Relaxed structures from a DFT study of an adlayer of NH on Si/Ti-terminated Ti5Si3(0001)

They can include metastable forms and reference structures, such as a clean host or a free molecule. Learned potentials proposed many of the starting structures, and made any amorphous part.

A slab (H12N12Si36Ti54, net moment 1.1 μB), relaxed in rev-vdW-DF2 with the first 48 atoms held:
114
Lattice="12.894 0 0 -6.447 11.1665 0 0 0 25" pbc="T T F"
Si 6.447 0.807 6
Si 2.525 1.458 6
Si 10.369 1.458 6
Ti 0 1.858 6
Ti 4.838 2.793 6
Ti 8.056 2.793 6
Si 0 4.529 6
Si 3.922 5.18 6
Si 8.972 5.18 6
Ti 6.447 5.58 6
Ti -1.609 6.515 6
Ti 1.609 6.515 6
Si 6.447 8.251 6
Si -2.525 8.902 6
Si 2.525 8.902 6
Ti 0 9.303 6
Ti -4.838 10.237 6
Ti 4.838 10.237 6
Ti 4.298 0 7.276
Ti 8.596 0 7.276
Ti -2.149 3.722 7.276
Ti 2.149 3.722 7.276
Ti -4.298 7.444 7.276
Ti 4.298 7.444 7.276
Ti 1.609 0.929 8.552
Ti 11.285 0.929 8.552
Ti 6.447 1.864 8.552
Si 3.922 2.264 8.552
Si 8.972 2.264 8.552
Si 0 2.915 8.552
Ti 4.838 4.651 8.552
Ti 8.056 4.651 8.552
Ti 0 5.586 8.552
Si -2.525 5.987 8.552
Si 2.525 5.987 8.552
Si 6.447 6.637 8.552
Ti -1.609 8.373 8.552
Ti 1.609 8.373 8.552
Ti 6.447 9.308 8.552
Si -3.922 9.709 8.552
Si 3.922 9.709 8.552
Si 0 10.36 8.552
Ti 4.298 0 9.829
Ti 8.596 0 9.829
Ti -2.149 3.722 9.829
Ti 2.149 3.722 9.829
Ti -4.298 7.444 9.829
Ti 4.298 7.444 9.829
Si 6.473 0.81 11.09
Si 10.345 1.444 11.082
Si 2.527 1.466 11.05
Ti -0.011 1.852 11.095
Ti 4.869 2.797 11.092
Ti 8.062 2.797 11.095
Si 0.012 4.526 11.076
Si 3.937 5.162 11.096
Si 8.99 5.2 11.056
Ti 6.449 5.598 11.119
Ti -1.58 6.537 11.121
Si 6.421 8.244 11.141
Si -2.551 8.909 11.086
Si 2.513 8.895 11.103
Ti -4.87 10.247 11.112
Ti 4.807 10.224 11.085
Ti 1.649 6.486 11.162
Ti -0.021 9.323 11.151
Ti 4.342 0.077 12.375
Ti -2.114 3.739 12.377
Ti 2.201 3.688 12.428
Ti 4.217 7.343 12.518
Ti -4.316 7.498 12.497
Ti 2.066 11.123 12.527
Ti 7.963 4.49 13.431
Ti 1.536 0.938 13.526
Ti 11.347 0.877 13.514
Si 9.173 2.239 13.534
Ti 1.321 8.202 13.465
Ti 6.493 1.873 13.648
Si 0.003 3.01 13.562
Ti 4.814 4.561 13.618
Ti -0.171 5.585 13.576
Si -2.729 5.859 13.581
Si 6.441 6.597 13.556
Ti -1.693 8.224 13.57
Ti 6.472 9.407 13.632
Si 3.804 9.605 13.588
Si -3.755 9.792 13.55
Si 3.829 2.167 13.675
Si 2.397 5.814 13.724
Si -0.205 10.325 13.707
N 7.421 0.286 14.336
N 7.417 7.828 14.298
N 3.984 6.212 14.354
N -0.03 1.633 14.697
N 5.082 2.863 14.747
N 7.986 2.884 14.706
N 6.515 5.236 14.656
N -4.951 10.417 14.725
N 5.015 10.357 14.708
N -1.547 6.546 14.751
N 1.238 6.602 14.762
N -0.121 8.934 14.758
H 7.999 7.694 15.127
H 7.987 0.145 15.174
H 4.146 6.743 15.213
H -0.016 1.652 15.721
H 8.094 2.928 15.724
H 6.509 5.22 15.682
H -4.85 10.411 15.745
H 5.026 10.395 15.731
H 5.134 2.938 15.767
H -1.579 6.513 15.774
H 1.151 6.627 15.781
H -0.13 8.871 15.779

A slab (H12N12Si36Ti54, net moment 1.2 μB), relaxed in rev-vdW-DF2 with the first 48 atoms held:
114
Lattice="12.894 0 0 -6.447 11.1665 0 0 0 25" pbc="T T F"
Si 6.447 0.807 6
Si 2.525 1.458 6
Si 10.369 1.458 6
Ti 0 1.858 6
Ti 4.838 2.793 6
Ti 8.056 2.793 6
Si 0 4.529 6
Si 3.922 5.18 6
Si 8.972 5.18 6
Ti 6.447 5.58 6
Ti -1.609 6.515 6
Ti 1.609 6.515 6
Si 6.447 8.251 6
Si -2.525 8.902 6
Si 2.525 8.902 6
Ti 0 9.303 6
Ti -4.838 10.237 6
Ti 4.838 10.237 6
Ti 4.298 0 7.276
Ti 8.596 0 7.276
Ti -2.149 3.722 7.276
Ti 2.149 3.722 7.276
Ti -4.298 7.444 7.276
Ti 4.298 7.444 7.276
Ti 1.609 0.929 8.552
Ti 11.285 0.929 8.552
Ti 6.447 1.864 8.552
Si 3.922 2.264 8.552
Si 8.972 2.264 8.552
Si 0 2.915 8.552
Ti 4.838 4.651 8.552
Ti 8.056 4.651 8.552
Ti 0 5.586 8.552
Si -2.525 5.987 8.552
Si 2.525 5.987 8.552
Si 6.447 6.637 8.552
Ti -1.609 8.373 8.552
Ti 1.609 8.373 8.552
Ti 6.447 9.308 8.552
Si -3.922 9.709 8.552
Si 3.922 9.709 8.552
Si 0 10.36 8.552
Ti 4.298 0 9.829
Ti 8.596 0 9.829
Ti -2.149 3.722 9.829
Ti 2.149 3.722 9.829
Ti -4.298 7.444 9.829
Ti 4.298 7.444 9.829
Si 6.459 0.798 11.079
Si 2.517 1.452 11.108
Si 10.373 1.465 11.072
Ti -0.005 1.903 11.106
Ti 4.822 2.766 11.147
Ti 8.079 2.787 11.12
Si 0.002 4.551 11.117
Si 3.941 5.168 11.07
Si 9.01 5.171 11.099
Ti -1.601 6.546 11.105
Ti 1.631 6.514 11.089
Si 6.426 8.238 11.089
Si -2.56 8.927 11.09
Si 2.53 8.901 11.067
Ti -0.012 9.301 11.103
Ti -4.891 10.25 11.106
Ti 4.843 10.239 11.08
Ti 6.474 5.566 11.151
Ti 2.168 3.715 12.428
Ti 4.311 7.405 12.433
Ti 2.193 11.138 12.416
Ti 4.295 0.082 12.491
Ti -2.042 3.707 12.531
Ti 8.455 7.415 12.456
Ti 11.372 0.796 13.475
Ti 6.545 1.989 13.514
Ti 8.007 4.509 13.545
Ti 4.863 4.619 13.54
Si -2.699 6.001 13.507
Ti -1.519 8.373 13.525
Ti 1.537 8.374 13.522
Si -3.778 9.588 13.461
Ti 1.621 0.776 13.587
Si 9.148 2.149 13.586
Ti -0.052 5.678 13.64
Si 2.583 5.942 13.627
Ti 6.454 9.313 13.638
Si 3.824 9.604 13.605
Si 0.034 10.504 13.568
Si 3.88 2.366 13.703
Si 0.179 2.897 13.711
Si 6.303 6.607 13.726
N 3.442 0.819 14.333
N -0.945 4.066 14.347
N 7.449 7.753 14.319
N -0.001 1.456 14.695
N 5.196 2.904 14.729
N 6.516 5.207 14.749
N -1.555 6.694 14.711
N 1.371 6.68 14.717
N -0.021 9.116 14.708
N -4.925 10.244 14.694
N 5.037 10.297 14.72
N 7.986 2.845 14.754
H 8.039 7.634 15.144
H 3.852 0.388 15.163
H -1.533 3.918 15.17
H 0.062 1.291 15.703
H 5.245 3.039 15.742
H -1.638 6.643 15.732
H 1.35 6.727 15.739
H 0.02 9.137 15.731
H -4.785 10.193 15.71
H 5.012 10.36 15.742
H 8.005 2.781 15.776
H 6.413 5.1 15.762

A slab (H12N12Si36Ti54, net moment 1.2 μB), relaxed in rev-vdW-DF2 with the first 48 atoms held:
114
Lattice="12.894 0 0 -6.447 11.1665 0 0 0 25" pbc="T T F"
Si 6.447 0.807 6
Si 2.525 1.458 6
Si 10.369 1.458 6
Ti 0 1.858 6
Ti 4.838 2.793 6
Ti 8.056 2.793 6
Si 0 4.529 6
Si 3.922 5.18 6
Si 8.972 5.18 6
Ti 6.447 5.58 6
Ti -1.609 6.515 6
Ti 1.609 6.515 6
Si 6.447 8.251 6
Si -2.525 8.902 6
Si 2.525 8.902 6
Ti 0 9.303 6
Ti -4.838 10.237 6
Ti 4.838 10.237 6
Ti 4.298 0 7.276
Ti 8.596 0 7.276
Ti -2.149 3.722 7.276
Ti 2.149 3.722 7.276
Ti -4.298 7.444 7.276
Ti 4.298 7.444 7.276
Ti 1.609 0.929 8.552
Ti 11.285 0.929 8.552
Ti 6.447 1.864 8.552
Si 3.922 2.264 8.552
Si 8.972 2.264 8.552
Si 0 2.915 8.552
Ti 4.838 4.651 8.552
Ti 8.056 4.651 8.552
Ti 0 5.586 8.552
Si -2.525 5.987 8.552
Si 2.525 5.987 8.552
Si 6.447 6.637 8.552
Ti -1.609 8.373 8.552
Ti 1.609 8.373 8.552
Ti 6.447 9.308 8.552
Si -3.922 9.709 8.552
Si 3.922 9.709 8.552
Si 0 10.36 8.552
Ti 4.298 0 9.829
Ti 8.596 0 9.829
Ti -2.149 3.722 9.829
Ti 2.149 3.722 9.829
Ti -4.298 7.444 9.829
Ti 4.298 7.444 9.829
Si 6.449 0.782 11.067
Si 2.525 1.463 11.108
Si 10.363 1.485 11.075
Ti -0.005 1.873 11.082
Ti 4.832 2.775 11.128
Ti 8.046 2.793 11.124
Si -0.007 4.529 11.091
Si 3.941 5.176 11.052
Si 8.98 5.174 11.138
Ti 6.461 5.596 11.124
Ti -1.633 6.511 11.142
Ti 1.631 6.505 11.111
Si 6.447 8.257 11.091
Si -2.535 8.915 11.099
Si 2.546 8.888 11.061
Ti 0.006 9.274 11.116
Ti -4.852 10.247 11.11
Ti 4.849 10.26 11.083
Ti 2.181 3.74 12.417
Ti 4.357 7.437 12.429
Ti 2.189 11.097 12.375
Ti 4.305 0.074 12.508
Ti -2.167 3.758 12.528
Ti 8.508 7.414 12.48
Ti 11.354 0.917 13.515
Ti 6.483 1.966 13.49
Ti 4.889 4.61 13.475
Ti 0.079 5.76 13.505
Ti -1.468 8.46 13.541
Si -3.794 9.641 13.489
Ti 1.563 0.906 13.604
Si 9.068 2.057 13.558
Si 0.033 3.073 13.597
Ti 8.018 4.481 13.649
Si 2.656 5.955 13.598
Si -2.532 6.129 13.641
Ti 1.606 8.381 13.58
Ti 6.465 9.344 13.622
Si 3.864 9.647 13.601
Si 0.061 10.522 13.578
Si 3.839 2.385 13.689
Si 6.317 6.628 13.738
N 3.413 0.831 14.31
N 9.858 4.604 14.324
N 7.476 7.77 14.327
N -0.006 1.644 14.694
N 5.164 2.913 14.703
N 6.484 5.209 14.748
N -1.275 6.725 14.716
N 1.492 6.674 14.737
N 0.069 9.148 14.735
N -4.962 10.312 14.688
N 5.059 10.389 14.701
N 7.929 2.734 14.755
H 3.79 0.41 15.16
H 10.288 4.19 15.154
H 8.034 7.682 15.178
H -0.011 1.606 15.718
H 5.222 3.054 15.715
H -1.236 6.797 15.738
H -4.854 10.263 15.708
H 5.072 10.41 15.725
H 7.976 2.631 15.773
H 6.34 5.081 15.753
H 1.491 6.619 15.759
H 0.054 9.191 15.758

A slab (H15N15Si36Ti54, net moment 1.1 μB), relaxed in rev-vdW-DF2 with the first 48 atoms held:
120
Lattice="12.894 0 0 -6.447 11.1665 0 0 0 25" pbc="T T F"
Si 6.447 0.807 6
Si 2.525 1.458 6
Si 10.369 1.458 6
Ti 0 1.858 6
Ti 4.838 2.793 6
Ti 8.056 2.793 6
Si 0 4.529 6
Si 3.922 5.18 6
Si 8.972 5.18 6
Ti 6.447 5.58 6
Ti -1.609 6.515 6
Ti 1.609 6.515 6
Si 6.447 8.251 6
Si -2.525 8.902 6
Si 2.525 8.902 6
Ti 0 9.303 6
Ti -4.838 10.237 6
Ti 4.838 10.237 6
Ti 4.298 0 7.276
Ti 8.596 0 7.276
Ti -2.149 3.722 7.276
Ti 2.149 3.722 7.276
Ti -4.298 7.444 7.276
Ti 4.298 7.444 7.276
Ti 1.609 0.929 8.552
Ti 11.285 0.929 8.552
Ti 6.447 1.864 8.552
Si 3.922 2.264 8.552
Si 8.972 2.264 8.552
Si 0 2.915 8.552
Ti 4.838 4.651 8.552
Ti 8.056 4.651 8.552
Ti 0 5.586 8.552
Si -2.525 5.987 8.552
Si 2.525 5.987 8.552
Si 6.447 6.637 8.552
Ti -1.609 8.373 8.552
Ti 1.609 8.373 8.552
Ti 6.447 9.308 8.552
Si -3.922 9.709 8.552
Si 3.922 9.709 8.552
Si 0 10.36 8.552
Ti 4.298 0 9.829
Ti 8.596 0 9.829
Ti -2.149 3.722 9.829
Ti 2.149 3.722 9.829
Ti -4.298 7.444 9.829
Ti 4.298 7.444 9.829
Si 6.464 0.807 11.12
Si 2.518 1.445 11.1
Si 10.387 1.447 11.135
Ti 4.81 2.779 11.118
Ti 8.108 2.768 11.116
Si -0.017 4.579 11.063
Si 3.911 5.157 11.067
Si 9.008 5.176 11.078
Ti 6.459 5.543 11.109
Ti 1.63 6.524 11.089
Ti -1.604 6.554 11.102
Si 6.425 8.211 11.126
Si -2.553 8.936 11.081
Si 2.523 8.906 11.073
Ti -0.016 9.315 11.137
Ti -4.885 10.235 11.119
Ti 4.834 10.214 11.082
Ti 0.011 1.931 11.163
Ti 2.044 3.749 12.369
Ti 8.553 7.481 12.431
Ti 8.623 0.012 12.492
Ti 4.336 0.08 12.492
Ti -2.01 3.688 12.517
Ti 4.236 7.283 12.461
Si 3.732 2.266 13.547
Ti 4.875 4.602 13.541
Ti 7.968 4.593 13.459
Si -2.74 5.952 13.501
Si 6.419 6.632 13.53
Ti -1.522 8.278 13.503
Ti 1.466 8.293 13.456
Si 3.816 9.447 13.512
Ti 1.649 0.748 13.566
Ti 11.319 0.665 13.553
Ti 6.429 1.968 13.568
Ti -0.195 5.679 13.573
Si 2.366 5.87 13.625
Si -3.689 9.663 13.557
Si 9.085 2.343 13.661
Ti 6.495 9.298 13.652
Si 0.096 10.374 13.656
Si 0.094 2.729 13.815
N 1.988 2.761 14.224
N 5.478 0.413 14.307
N 9.496 0.777 14.307
N 3.929 6.14 14.327
N 7.52 7.766 14.267
N -0.828 4.022 14.448
N 7.777 2.922 14.715
N 4.85 2.964 14.707
N 6.486 5.283 14.665
N -1.63 6.643 14.733
N 1.229 6.682 14.686
N -0.088 9.003 14.738
N 4.972 10.078 14.723
N -4.898 10.266 14.749
N -0.116 1.295 14.754
H 4.902 0.282 15.14
H 8.076 7.591 15.104
H 9.086 0.382 15.154
H 2.107 3.106 15.184
H 4.096 6.714 15.157
H -1.437 3.928 15.264
H 0.043 1.086 15.742
H 4.909 2.893 15.727
H 7.736 3.086 15.725
H 6.445 5.296 15.69
H 1.098 6.716 15.7
H 4.874 10.161 15.738
H -1.719 6.562 15.751
H 0.009 8.942 15.755
H -4.802 10.237 15.769

A slab (H15N15Si36Ti54, net moment 1.3 μB), relaxed in rev-vdW-DF2 with the first 48 atoms held:
120
Lattice="12.894 0 0 -6.447 11.1665 0 0 0 25" pbc="T T F"
Si 6.447 0.807 6
Si 2.525 1.458 6
Si 10.369 1.458 6
Ti 0 1.858 6
Ti 4.838 2.793 6
Ti 8.056 2.793 6
Si 0 4.529 6
Si 3.922 5.18 6
Si 8.972 5.18 6
Ti 6.447 5.58 6
Ti -1.609 6.515 6
Ti 1.609 6.515 6
Si 6.447 8.251 6
Si -2.525 8.902 6
Si 2.525 8.902 6
Ti 0 9.303 6
Ti -4.838 10.237 6
Ti 4.838 10.237 6
Ti 4.298 0 7.276
Ti 8.596 0 7.276
Ti -2.149 3.722 7.276
Ti 2.149 3.722 7.276
Ti -4.298 7.444 7.276
Ti 4.298 7.444 7.276
Ti 1.609 0.929 8.552
Ti 11.285 0.929 8.552
Ti 6.447 1.864 8.552
Si 3.922 2.264 8.552
Si 8.972 2.264 8.552
Si 0 2.915 8.552
Ti 4.838 4.651 8.552
Ti 8.056 4.651 8.552
Ti 0 5.586 8.552
Si -2.525 5.987 8.552
Si 2.525 5.987 8.552
Si 6.447 6.637 8.552
Ti -1.609 8.373 8.552
Ti 1.609 8.373 8.552
Ti 6.447 9.308 8.552
Si -3.922 9.709 8.552
Si 3.922 9.709 8.552
Si 0 10.36 8.552
Ti 4.298 0 9.829
Ti 8.596 0 9.829
Ti -2.149 3.722 9.829
Ti 2.149 3.722 9.829
Ti -4.298 7.444 9.829
Ti 4.298 7.444 9.829
Si 6.445 0.815 11.064
Si 2.489 1.43 11.133
Si 10.389 1.473 11.133
Ti 0.009 1.946 11.104
Ti 8.103 2.787 11.117
Si -0.001 4.579 11.106
Si 3.925 5.151 11.106
Si 9.004 5.16 11.079
Ti 6.465 5.494 11.102
Ti 1.677 6.514 11.145
Si 6.425 8.195 11.052
Si 2.546 8.917 11.076
Si -2.534 8.962 11.078
Ti 0.003 9.312 11.113
Ti -4.894 10.228 11.095
Ti 4.848 10.219 11.093
Ti 4.737 2.742 11.211
Ti -1.638 6.563 11.155
Ti 8.619 7.396 12.293
Ti 8.662 0.034 12.46
Ti 4.221 0.122 12.515
Ti 2.158 3.67 12.471
Ti 4.312 7.306 12.451
Ti -2.119 3.954 12.629
Ti 6.504 2.167 13.385
Si -0.068 2.714 13.506
Ti -0.104 6.04 13.507
Si 6.574 6.825 13.527
Ti 1.441 8.477 13.487
Ti 6.44 9.328 13.489
Si -3.869 9.514 13.472
Si 3.816 9.462 13.495
Si 0.019 10.681 13.513
Ti 11.326 0.64 13.55
Si 9.066 2.314 13.557
Ti 5.046 4.736 13.594
Ti 8.052 4.754 13.597
Si 2.399 6.027 13.604
Ti -1.498 8.623 13.561
Ti 1.651 0.796 13.808
Si -2.683 6.331 13.805
Si 3.95 2.326 13.911
N -0.462 4.218 14.212
N 9.533 0.808 14.296
N 2.298 2.901 14.288
N 3.972 6.187 14.314
N 3.578 0.692 14.405
N 9.83 4.739 14.414
N -0.079 1.44 14.711
N 7.862 2.948 14.667
N 6.569 5.504 14.745
N 1.335 6.861 14.742
N 0.012 9.353 14.73
N -5.002 10.141 14.718
N 4.993 10.089 14.704
N 5.203 3.069 14.798
N -1.417 6.969 14.821
H 9.059 0.395 15.101
H 4.146 6.805 15.11
H 3.982 0.241 15.225
H 2.14 3.248 15.238
H -0.785 4.203 15.186
H 10.128 4.323 15.299
H -0.097 1.498 15.733
H 7.867 2.936 15.691
H -4.908 9.987 15.727
H 4.898 10.091 15.724
H 5.444 3.108 15.79
H 6.566 5.572 15.767
H 1.274 6.824 15.764
H -1.323 7.032 15.838
H 0.064 9.401 15.751

A slab (H15N15Si36Ti54, net moment 1.1 μB), relaxed in rev-vdW-DF2 with the first 48 atoms held:
120
Lattice="12.894 0 0 -6.447 11.1665 0 0 0 25" pbc="T T F"
Si 6.447 0.807 6
Si 2.525 1.458 6
Si 10.369 1.458 6
Ti 0 1.858 6
Ti 4.838 2.793 6
Ti 8.056 2.793 6
Si 0 4.529 6
Si 3.922 5.18 6
Si 8.972 5.18 6
Ti 6.447 5.58 6
Ti -1.609 6.515 6
Ti 1.609 6.515 6
Si 6.447 8.251 6
Si -2.525 8.902 6
Si 2.525 8.902 6
Ti 0 9.303 6
Ti -4.838 10.237 6
Ti 4.838 10.237 6
Ti 4.298 0 7.276
Ti 8.596 0 7.276
Ti -2.149 3.722 7.276
Ti 2.149 3.722 7.276
Ti -4.298 7.444 7.276
Ti 4.298 7.444 7.276
Ti 1.609 0.929 8.552
Ti 11.285 0.929 8.552
Ti 6.447 1.864 8.552
Si 3.922 2.264 8.552
Si 8.972 2.264 8.552
Si 0 2.915 8.552
Ti 4.838 4.651 8.552
Ti 8.056 4.651 8.552
Ti 0 5.586 8.552
Si -2.525 5.987 8.552
Si 2.525 5.987 8.552
Si 6.447 6.637 8.552
Ti -1.609 8.373 8.552
Ti 1.609 8.373 8.552
Ti 6.447 9.308 8.552
Si -3.922 9.709 8.552
Si 3.922 9.709 8.552
Si 0 10.36 8.552
Ti 4.298 0 9.829
Ti 8.596 0 9.829
Ti -2.149 3.722 9.829
Ti 2.149 3.722 9.829
Ti -4.298 7.444 9.829
Ti 4.298 7.444 9.829
Si 6.466 0.847 11.042
Si 2.557 1.425 11.094
Si 10.366 1.452 11.142
Ti 0.01 1.827 11.113
Ti 4.809 2.811 11.127
Ti 8.12 2.798 11.14
Si -0.004 4.517 11.075
Si 3.901 5.189 11.064
Si 9.008 5.19 11.085
Ti 6.451 5.541 11.128
Ti -1.588 6.524 11.101
Ti 1.589 6.521 11.098
Si 6.423 8.23 11.115
Si -2.534 8.917 11.061
Si 2.503 8.921 11.135
Ti -0.016 9.379 11.067
Ti -4.84 10.236 11.098
Ti 4.789 10.223 11.111
Ti 2.082 3.617 12.368
Ti 8.526 7.458 12.436
Ti 4.425 0.155 12.534
Ti -2.001 3.685 12.489
Ti 4.197 7.408 12.471
Ti 8.54 0.132 12.577
Ti 6.48 2.412 13.434
Si -3.667 9.635 13.442
Ti 7.951 4.742 13.511
Ti 4.837 4.75 13.531
Si -2.71 5.939 13.481
Ti -1.562 8.207 13.464
Ti 6.604 9.463 13.523
Si 3.954 9.699 13.523
Si 0.027 10.104 13.455
Ti 1.737 0.828 13.593
Ti 11.361 0.909 13.573
Si 2.509 5.73 13.555
Si 6.281 6.756 13.623
Ti 1.527 8.124 13.57
Si 9.1 2.444 13.675
Si 3.856 2.463 13.7
Ti -0.096 5.572 13.673
Si 0.214 2.903 13.768
N 6.581 0.537 14.049
N 7.463 7.846 14.249
N 9.498 0.848 14.324
N 3.574 0.862 14.324
N 3.334 8.282 14.297
N -0.998 3.984 14.387
N 0.098 1.441 14.71
N 6.449 5.38 14.706
N -1.59 6.586 14.724
N -0.027 8.886 14.694
N -4.806 10.288 14.682
N 5.157 10.301 14.658
N 5.077 3.115 14.773
N 7.9 3.104 14.775
N 1.383 6.442 14.754
H 6.638 0.584 15.08
H 8.012 7.694 15.096
H 3.759 7.844 15.116
H 3.948 0.474 15.192
H 9.168 0.505 15.23
H -1.606 3.845 15.195
H 0.132 1.222 15.708
H 6.381 5.274 15.722
H -1.742 6.563 15.737
H -0.055 8.83 15.713
H -4.707 10.178 15.697
H 5.131 10.34 15.682
H 7.855 3.127 15.797
H 5.109 3.153 15.795
H 1.446 6.441 15.775

A slab (H15N15Si36Ti54, net moment 1.2 μB), relaxed in rev-vdW-DF2 with the first 48 atoms held:
120
Lattice="12.894 0 0 -6.447 11.1665 0 0 0 25" pbc="T T F"
Si 6.447 0.807 6
Si 2.525 1.458 6
Si 10.369 1.458 6
Ti 0 1.858 6
Ti 4.838 2.793 6
Ti 8.056 2.793 6
Si 0 4.529 6
Si 3.922 5.18 6
Si 8.972 5.18 6
Ti 6.447 5.58 6
Ti -1.609 6.515 6
Ti 1.609 6.515 6
Si 6.447 8.251 6
Si -2.525 8.902 6
Si 2.525 8.902 6
Ti 0 9.303 6
Ti -4.838 10.237 6
Ti 4.838 10.237 6
Ti 4.298 0 7.276
Ti 8.596 0 7.276
Ti -2.149 3.722 7.276
Ti 2.149 3.722 7.276
Ti -4.298 7.444 7.276
Ti 4.298 7.444 7.276
Ti 1.609 0.929 8.552
Ti 11.285 0.929 8.552
Ti 6.447 1.864 8.552
Si 3.922 2.264 8.552
Si 8.972 2.264 8.552
Si 0 2.915 8.552
Ti 4.838 4.651 8.552
Ti 8.056 4.651 8.552
Ti 0 5.586 8.552
Si -2.525 5.987 8.552
Si 2.525 5.987 8.552
Si 6.447 6.637 8.552
Ti -1.609 8.373 8.552
Ti 1.609 8.373 8.552
Ti 6.447 9.308 8.552
Si -3.922 9.709 8.552
Si 3.922 9.709 8.552
Si 0 10.36 8.552
Ti 4.298 0 9.829
Ti 8.596 0 9.829
Ti -2.149 3.722 9.829
Ti 2.149 3.722 9.829
Ti -4.298 7.444 9.829
Ti 4.298 7.444 9.829
Si 6.47 0.822 11.115
Si 10.367 1.434 11.136
Si 2.507 1.451 11.089
Ti -0.004 1.897 11.082
Ti 4.817 2.774 11.11
Ti 8.126 2.785 11.148
Si 0.023 4.548 11.11
Si 3.932 5.155 11.085
Si 9.018 5.183 11.054
Ti 6.465 5.528 11.108
Ti -1.569 6.549 11.1
Ti 1.65 6.51 11.124
Si 6.41 8.204 11.127
Si -2.552 8.928 11.059
Si 2.51 8.921 11.101
Ti -4.906 10.247 11.118
Ti 4.816 10.206 11.075
Ti -0.023 9.367 11.152
Ti 4.27 0.119 12.423
Ti -2.009 3.709 12.442
Ti 2.174 3.701 12.437
Ti 8.548 7.452 12.398
Ti 4.18 7.308 12.481
Ti 8.569 0.08 12.655
Si -3.754 9.606 13.445
Ti 11.453 0.689 13.476
Ti 6.558 2.228 13.497
Ti 7.963 4.66 13.459
Si -2.732 5.938 13.455
Si 6.401 6.691 13.486
Ti -1.601 8.248 13.496
Ti 1.375 8.253 13.467
Si 3.781 9.503 13.542
Ti 1.693 0.775 13.604
Si 9.146 2.432 13.636
Ti 4.826 4.718 13.644
Ti 6.495 9.324 13.626
Si -0.131 10.271 13.56
Si 3.888 2.387 13.712
Si 0.162 2.842 13.684
Ti -0.191 5.591 13.664
Si 2.372 5.823 13.735
N 7.54 7.79 14.217
N 7.029 0.484 14.287
N 3.562 0.79 14.306
N 9.697 0.935 14.321
N -1.015 3.948 14.347
N 3.929 6.298 14.377
N 0.048 1.393 14.677
N 5.158 3.021 14.746
N 6.492 5.378 14.663
N -1.652 6.606 14.725
N -0.097 8.966 14.729
N 5.013 10.126 14.708
N -4.869 10.24 14.714
N 7.944 3.078 14.757
N 1.208 6.634 14.755
H 8.066 7.616 15.073
H 3.945 0.361 15.151
H 7.399 0.408 15.239
H 9.399 0.555 15.222
H -1.59 3.768 15.172
H 4.069 6.897 15.193
H 0.096 1.215 15.683
H 6.495 5.433 15.687
H -1.793 6.555 15.738
H -4.692 10.15 15.722
H 4.941 10.233 15.723
H 5.251 3.127 15.759
H 7.929 3.11 15.78
H 1.081 6.696 15.767
H -0.116 8.964 15.752

A slab (H18N18Si36Ti54, net moment 1 μB), relaxed in rev-vdW-DF2 with the first 48 atoms held:
126
Lattice="12.894 0 0 -6.447 11.1665 0 0 0 25" pbc="T T F"
Si 6.447 0.807 6
Si 2.525 1.458 6
Si 10.369 1.458 6
Ti 0 1.858 6
Ti 4.838 2.793 6
Ti 8.056 2.793 6
Si 0 4.529 6
Si 3.922 5.18 6
Si 8.972 5.18 6
Ti 6.447 5.58 6
Ti -1.609 6.515 6
Ti 1.609 6.515 6
Si 6.447 8.251 6
Si -2.525 8.902 6
Si 2.525 8.902 6
Ti 0 9.303 6
Ti -4.838 10.237 6
Ti 4.838 10.237 6
Ti 4.298 0 7.276
Ti 8.596 0 7.276
Ti -2.149 3.722 7.276
Ti 2.149 3.722 7.276
Ti -4.298 7.444 7.276
Ti 4.298 7.444 7.276
Ti 1.609 0.929 8.552
Ti 11.285 0.929 8.552
Ti 6.447 1.864 8.552
Si 3.922 2.264 8.552
Si 8.972 2.264 8.552
Si 0 2.915 8.552
Ti 4.838 4.651 8.552
Ti 8.056 4.651 8.552
Ti 0 5.586 8.552
Si -2.525 5.987 8.552
Si 2.525 5.987 8.552
Si 6.447 6.637 8.552
Ti -1.609 8.373 8.552
Ti 1.609 8.373 8.552
Ti 6.447 9.308 8.552
Si -3.922 9.709 8.552
Si 3.922 9.709 8.552
Si 0 10.36 8.552
Ti 4.298 0 9.829
Ti 8.596 0 9.829
Ti -2.149 3.722 9.829
Ti 2.149 3.722 9.829
Ti -4.298 7.444 9.829
Ti 4.298 7.444 9.829
Ti 1.662 6.501 11.047
Si -2.533 8.934 11.026
Ti -4.946 10.25 11.046
Si 6.421 0.781 11.062
Si 2.485 1.415 11.121
Si 10.36 1.481 11.124
Ti 8.058 2.78 11.149
Si -0.005 4.547 11.099
Si 3.955 5.179 11.078
Ti 6.474 5.573 11.078
Ti -1.6 6.553 11.077
Si 6.446 8.23 11.134
Si 2.541 8.886 11.112
Ti 0.007 9.246 11.103
Ti 4.824 10.215 11.078
Ti 0 1.943 11.154
Ti 4.735 2.725 11.182
Si 9.022 5.201 11.155
Ti 2.226 3.728 12.375
Ti -2.317 11.098 12.431
Ti 2.138 11.087 12.395
Ti 4.308 7.391 12.477
Ti -4.21 7.733 12.475
Ti -2.115 3.71 12.751
Ti 11.559 0.768 13.428
Ti -0.069 5.88 13.406
Si -0.099 10.572 13.432
Ti 6.411 1.944 13.456
Ti 7.893 4.46 13.504
Ti 4.877 4.658 13.531
Si -2.607 6.192 13.523
Si 6.542 6.688 13.457
Si 8.863 2.101 13.576
Si 2.449 5.97 13.585
Ti 1.422 8.47 13.579
Si 3.93 9.577 13.58
Ti 1.589 0.622 13.741
Si 3.839 2.214 13.683
Si 0.232 2.812 13.652
Ti 6.434 9.261 13.671
Ti -1.627 8.547 13.921
N 2.125 2.8 14.179
N 2.403 10.077 14.224
N 3.509 0.564 14.255
N 10.406 2.128 14.316
N -0.546 4.173 14.32
N 9.654 4.784 14.305
N 4.022 6.259 14.284
N 7.732 7.779 14.483
Si -3.947 9.104 14.642
N 0.019 1.451 14.74
N 7.723 2.845 14.725
N 5.012 2.954 14.7
N 6.509 5.378 14.65
N -1.347 6.707 14.675
N 1.332 6.777 14.675
N 5.067 10.328 14.696
N -0.012 9.375 14.783
N -5.139 10.297 15.018
H 3.891 0.214 15.138
H 4.191 6.799 15.134
H 2.239 10.614 15.077
H 2.161 3.085 15.165
H 10.565 2.49 15.261
H -0.929 4.163 15.271
H 9.914 4.505 15.254
H 7.833 7.126 15.267
N -2.611 8.96 15.638
H 7.723 2.827 15.749
H 5.171 2.971 15.711
H 6.395 5.385 15.671
H -1.45 6.654 15.693
H 1.132 6.706 15.675
H 5.094 10.431 15.713
H 0.004 1.461 15.765
H 0.066 9.654 15.768
H -5.477 10.442 15.974
H -2.388 9.182 16.608
